Relaxed crystal structures

Pt8H (F-43m), no spin, relaxed in r2SCAN:
{"group": "F-43m", "cell": {"a": 7.968}, "sites": [["H", "4a", 0, 0, 0], ["Pt", "16e", 0.1292, 0.1292, 0.1292], ["Pt", "16e", 0.625, 0.625, 0.625]]}

Pt3Si2 (Cmcm), relaxed in PBEsol:
{"group": "Cmcm", "cell": {"a": 3.244, "b": 12.087, "c": 7.56}, "sites": [["Pt", "4c", 0, 0.4604, 0.25], ["Pt", "8f", 0, 0.3403, 0.5576], ["Si", "4a", 0, 0, 0], ["Si", "4c", 0, 0.2578, 0.25]]}
